Relaxed structures from a DFT study of P on Se's site in free-standing monolayer 1T-ZrSe2

They can include metastable forms and reference structures, such as a clean host or a free molecule. Learned potentials proposed many of the starting structures, and made any amorphous part.

A slab (PSe71Zr36, net moment 1 μB), relaxed in rev-vdW-DF2:
108
Lattice="22.6628 0 0 -11.3314 19.6266 0 0 0 19" pbc="T T F"
Se 1.903 1.081 7.941
Se 5.663 1.078 7.926
Se 9.441 1.079 7.918
Se 13.222 1.079 7.918
Se 17 1.079 7.926
Se 20.76 1.081 7.941
Se 3.751 4.346 7.918
Se 18.912 4.347 7.918
Se 0 4.378 7.94
Se 7.548 4.353 7.901
Se 11.331 4.352 7.898
Se 15.115 4.354 7.902
Se -1.878 7.636 7.926
Se 1.877 7.636 7.925
Se 5.655 7.63 7.9
Se 9.439 7.63 7.886
Se 13.224 7.63 7.888
Se 17.006 7.631 7.903
Se -3.767 10.908 7.919
Se 0 10.905 7.932
Se 3.765 10.908 7.917
Se 7.546 10.908 7.896
Se 11.332 10.908 7.886
Se 15.117 10.909 7.899
Se -5.657 14.182 7.919
Se -1.887 14.176 7.931
Se 1.885 14.176 7.93
Se 5.656 14.183 7.916
Se 9.44 14.184 7.9
Se 13.224 14.184 7.902
Se -3.776 17.445 7.933
Se 0 17.443 7.93
Se 3.776 17.445 7.932
Se -7.546 17.454 7.927
Se 7.546 17.454 7.925
Se 11.332 17.476 7.918
Zr 3.76 0.01 9.528
Zr 7.546 0.006 9.518
Zr 11.332 0.004 9.509
Zr 15.117 0.007 9.517
Zr 18.902 0.01 9.527
Zr 5.627 3.272 9.482
Zr 9.432 3.27 9.485
Zr 13.231 3.27 9.485
Zr 17.035 3.273 9.483
Zr -3.759 6.508 9.484
Zr 0 6.522 9.525
Zr 3.759 6.508 9.482
Zr 7.545 6.537 9.469
Zr 11.331 6.539 9.465
Zr 15.117 6.538 9.472
Zr -5.659 9.804 9.487
Zr -1.89 9.802 9.517
Zr 1.89 9.802 9.517
Zr 5.659 9.805 9.482
Zr 9.44 9.815 9.464
Zr 13.223 9.816 9.465
Zr -7.558 13.095 9.486
Zr -3.781 13.082 9.511
Zr 0 13.08 9.515
Zr 3.781 13.082 9.509
Zr 7.558 13.094 9.482
Zr 11.331 13.096 9.47
Zr -9.463 16.388 9.483
Zr -5.676 16.36 9.519
Zr -1.892 16.357 9.516
Zr 1.892 16.357 9.515
Zr 5.675 16.36 9.516
Zr 9.462 16.388 9.483
Zr 0 0.086 9.593
Zr -1.815 3.228 9.591
Zr 1.814 3.228 9.591
P 0 2.181 11.001
Se 11.33 8.723 11.048
Se 3.802 2.178 11.113
Se 7.557 2.194 11.076
Se 11.331 2.191 11.074
Se 15.105 2.193 11.076
Se 18.861 2.177 11.113
Se -1.897 5.475 11.113
Se 1.898 5.475 11.113
Se 5.669 5.454 11.069
Se 9.443 5.459 11.057
Se 13.218 5.459 11.058
Se 16.994 5.453 11.071
Se -3.789 8.719 11.077
Se 0.001 8.732 11.101
Se 3.79 8.72 11.075
Se 7.561 8.72 11.055
Se 15.101 8.72 11.059
Se -5.675 11.989 11.075
Se -1.892 11.995 11.096
Se 1.893 11.995 11.095
Se 5.675 11.988 11.072
Se 9.448 11.989 11.055
Se 13.213 11.99 11.058
Se -7.564 15.256 11.077
Se -3.777 15.261 11.096
Se 0 15.265 11.097
Se 3.778 15.261 11.094
Se 7.563 15.255 11.075
Se 11.331 15.261 11.069
Se -9.427 18.517 11.114
Se -5.657 18.532 11.102
Se -1.885 18.539 11.095
Se 1.886 18.539 11.095
Se 5.657 18.531 11.1
Se 9.427 18.516 11.113

A slab (PSe71Zr36, charge -1), relaxed in rev-vdW-DF2:
108
Lattice="22.6628 0 0 -11.3314 19.6266 0 0 0 19" pbc="T T F"
Se 5.662 1.075 7.935
Se 9.44 1.074 7.925
Se 13.221 1.074 7.923
Se 17 1.074 7.932
Se 3.749 4.344 7.923
Se 11.331 4.349 7.895
Se 18.917 4.344 7.921
Se 7.548 4.351 7.901
Se 15.115 4.351 7.898
Se -1.874 7.638 7.932
Se 1.874 7.637 7.933
Se 5.654 7.632 7.901
Se 9.438 7.63 7.88
Se 13.225 7.63 7.879
Se 17.009 7.632 7.899
Se -3.763 10.911 7.924
Se 0.001 10.907 7.943
Se 3.764 10.91 7.924
Se 7.544 10.909 7.896
Se 11.332 10.909 7.881
Se 15.119 10.91 7.896
Se -5.653 14.184 7.927
Se -1.886 14.177 7.943
Se 1.885 14.177 7.942
Se 5.653 14.184 7.924
Se 9.438 14.184 7.901
Se 13.226 14.185 7.902
Se -3.775 17.444 7.945
Se -0.001 17.441 7.943
Se 3.774 17.444 7.942
Se -7.542 17.456 7.936
Se 7.543 17.456 7.933
Se 11.333 17.477 7.922
Se 1.902 1.082 7.954
Se 20.762 1.083 7.953
Se 0.001 4.376 7.953
Zr 3.758 0.01 9.538
Zr 7.546 0.006 9.528
Zr 11.332 0.004 9.518
Zr 15.118 0.006 9.524
Zr 18.904 0.012 9.535
Zr 5.624 3.271 9.483
Zr 9.43 3.269 9.484
Zr 13.229 3.268 9.482
Zr 17.033 3.273 9.479
Zr -3.758 6.507 9.48
Zr 0.002 6.523 9.534
Zr 3.762 6.507 9.482
Zr 7.546 6.536 9.466
Zr 11.332 6.538 9.456
Zr 15.118 6.538 9.463
Zr -5.659 9.805 9.483
Zr -1.891 9.802 9.525
Zr 1.891 9.802 9.525
Zr 5.659 9.806 9.485
Zr 9.439 9.815 9.457
Zr 13.223 9.816 9.457
Zr -7.558 13.096 9.486
Zr -3.781 13.083 9.52
Zr 0 13.08 9.527
Zr 3.781 13.083 9.518
Zr 7.559 13.096 9.484
Zr 11.331 13.096 9.466
Zr -5.677 16.36 9.529
Zr -1.892 16.357 9.528
Zr 1.892 16.357 9.526
Zr 5.677 16.36 9.525
Zr 9.465 16.392 9.481
Zr 13.197 16.389 9.483
Zr 0.001 0.092 9.606
Zr -1.814 3.229 9.606
Zr 1.81 3.229 9.606
P 0 2.181 11.015
Se 13.218 5.461 11.049
Se 11.332 8.722 11.038
Se 15.099 8.719 11.05
Se 3.806 2.179 11.12
Se 7.559 2.197 11.078
Se 11.333 2.195 11.074
Se 15.105 2.197 11.075
Se 18.856 2.178 11.118
Se -1.902 5.478 11.118
Se 1.901 5.478 11.118
Se 5.67 5.455 11.067
Se 9.445 5.462 11.051
Se 16.992 5.454 11.064
Se -3.793 8.718 11.076
Se 0 8.733 11.108
Se 3.793 8.718 11.077
Se 7.565 8.72 11.052
Se -5.678 11.985 11.075
Se -1.893 11.994 11.104
Se 1.894 11.995 11.103
Se 5.678 11.987 11.074
Se 9.451 11.987 11.051
Se 13.212 11.986 11.052
Se -7.566 15.252 11.079
Se -3.778 15.26 11.106
Se 0.001 15.265 11.107
Se 3.779 15.26 11.103
Se 7.566 15.253 11.076
Se 11.331 15.259 11.067
Se -9.427 18.512 11.121
Se -5.657 18.531 11.111
Se -1.885 18.54 11.105
Se 1.886 18.54 11.103
Se 5.656 18.531 11.107
Se 9.426 18.511 11.118
